Relaxed structures from a DFT study of an O vacancy holding one H in amorphous Ga-Zn oxide (Ga:Zn = 1:5)

They can include metastable forms and reference structures, such as a clean host or a free molecule. Learned potentials proposed many of the starting structures, and made any amorphous part.

A periodic cell (Ga12HO77Zn60, charge +1), relaxed in HSE06:
150
Lattice="12.244 0 0 0 12.244 0 0 0 12.244" pbc="T T T"
Zn 8.858 11.717 0.033
Ga 0.968 3.574 0.131
O 7.57 10.293 0.136
O 2.827 9.967 0.21
O 10.228 9.924 0.329
O 5.035 12.166 0.258
Zn 7.678 2.417 0.405
O 0.843 5.357 0.495
Ga 3.761 8.396 0.516
Zn 5.694 10.337 0.457
Ga 8.715 8.986 0.741
O 0.058 0.378 0.799
O 9.526 2.412 0.966
Zn 2.7 5.705 0.999
Zn 5.864 4.399 1.168
Zn 11.465 6.199 1.303
O 9.676 5.527 1.479
Zn 11.206 11.218 1.539
O 3.127 1.455 1.728
O 4.071 4.661 1.749
O 0.325 9.822 1.731
O 0.604 2.876 1.767
O 5.164 8.938 1.753
O 2.805 7.456 1.863
Zn 5.19 0.788 2
Ga 1.245 1.152 1.952
O 6.329 2.494 1.951
Zn 2.18 10.186 1.985
O 9.432 11.943 2.052
Ga 9.547 1.495 2.515
O 6.508 5.991 2.472
O 8.243 8.993 2.588
Zn 6.541 7.91 2.723
Zn 3.49 3.063 2.844
Zn 8.438 5.636 2.9
Zn 7.93 11.01 2.951
O 6.031 11.549 2.981
O 12.184 6.749 3.065
Zn 12.043 8.7 3.116
Zn 4.893 5.42 3.441
Zn 4.952 9.948 3.415
Zn 0.126 3.544 3.53
Zn 1.965 7.087 3.535
O 1.07 0.366 3.585
O 3.112 10.414 3.629
O 10.863 2.042 3.666
O 8.2 1.622 3.774
Ga 6.741 2.851 3.853
O 2.028 3.732 3.982
O 5.026 3.557 4.106
O 7.911 4.263 4.343
Zn 9.054 8.675 4.44
O 8.995 6.736 4.473
O 10.873 9.228 4.529
Zn 2.684 12.194 4.483
O 4.313 0.897 4.565
O 3.499 6.22 4.622
Zn 10.939 6.344 4.555
O 5.971 8.622 4.569
Zn 9.584 3.278 4.705
O 11.14 4.459 4.741
O 1.223 8.465 4.739
Zn 11.974 0.928 4.82
O 7.942 11.245 4.944
Zn 6.057 12.12 4.904
Zn 9.002 0.555 5.332
Ga 2.709 4.703 5.341
Zn 2.572 9.631 5.377
Zn 7.737 5.751 5.67
Zn 4.798 7.468 5.69
O 6.459 2.021 5.786
Ga 12.034 8.673 5.866
Zn 6.995 9.719 5.947
Ga 4.597 2.031 5.951
O 10.782 12.225 6.08
O 0.268 2.201 6.255
O 2.156 11.39 6.274
O 9.266 2.272 6.371
O 3.723 3.566 6.495
Zn 11.734 4.106 6.522
O 11.508 6.996 6.471
O 8.775 9.071 6.53
O 5.621 10.973 6.522
O 1.367 4.879 6.624
O 5.958 6.148 6.577
O 3.643 8.67 6.63
Zn 9.986 10.631 6.898
Zn 1.819 2.869 7.119
Ga 7.628 2.399 7.202
O 11.886 9.886 7.224
Zn 0.476 11.696 7.164
Zn 9.816 7.503 7.326
O 8.568 6.075 7.438
Zn 3.777 11.17 7.373
O 4.392 0.946 7.533
Zn 10.929 1.701 7.469
Zn 5.252 4.548 7.481
Zn 0.851 6.255 7.838
Zn 6.153 12.17 7.951
O 7.739 0.911 8.203
O 10.728 3.693 8.154
Zn 6.975 6.9 8.214
O 7.072 3.788 8.259
Ga 3.17 8.325 8.393
O 1.371 7.914 8.544
O 12.044 0.507 8.651
Zn 8.967 4.627 8.653
O 9.566 11.028 8.826
O 2.117 2.565 8.904
Zn 12.083 8.973 8.997
O 10.242 8.201 9.133
O 6.93 8.665 9.107
Zn 8.629 9.433 9.053
O 3.425 10.098 9.055
Zn 3.715 1.505 9.249
O 4.307 4.611 9.195
Zn 4.539 6.529 9.324
O 0.85 5.295 9.618
Zn 8.709 0.422 9.723
O 5.912 11.511 9.731
Zn 5.29 9.712 9.755
Zn 2.535 4.194 9.869
Zn 11.451 4.217 9.89
O 6.341 6.093 9.911
Zn 11.228 11.431 9.915
Zn 0.93 1.434 9.959
Zn 5.989 4.005 10.208
O 9.745 5.17 10.403
O 0.374 10.179 10.458
O 2.529 0.482 10.621
O 5.034 2.117 10.603
Zn 10.056 7.126 10.718
H 3.189 7.324 10.656
Zn 2.34 10.79 10.734
O 10.149 0.302 11.031
Ga 5.915 0.538 11.021
Zn 6.756 7.659 10.989
O 12.111 2.786 11.083
Zn 0.918 6.548 11.082
O 7.645 0.927 11.419
O 5.153 8.681 11.43
O 2.815 7.096 11.522
O 2.64 3.456 11.69
O 7.06 4.164 11.929
O 11.626 7.402 11.853
O 8.443 7.486 11.913
Zn 3.433 1.649 11.98
Zn 8.717 5.219 12.107
Zn 12.033 9.279 12.102
Zn 10.98 1.617 12.185
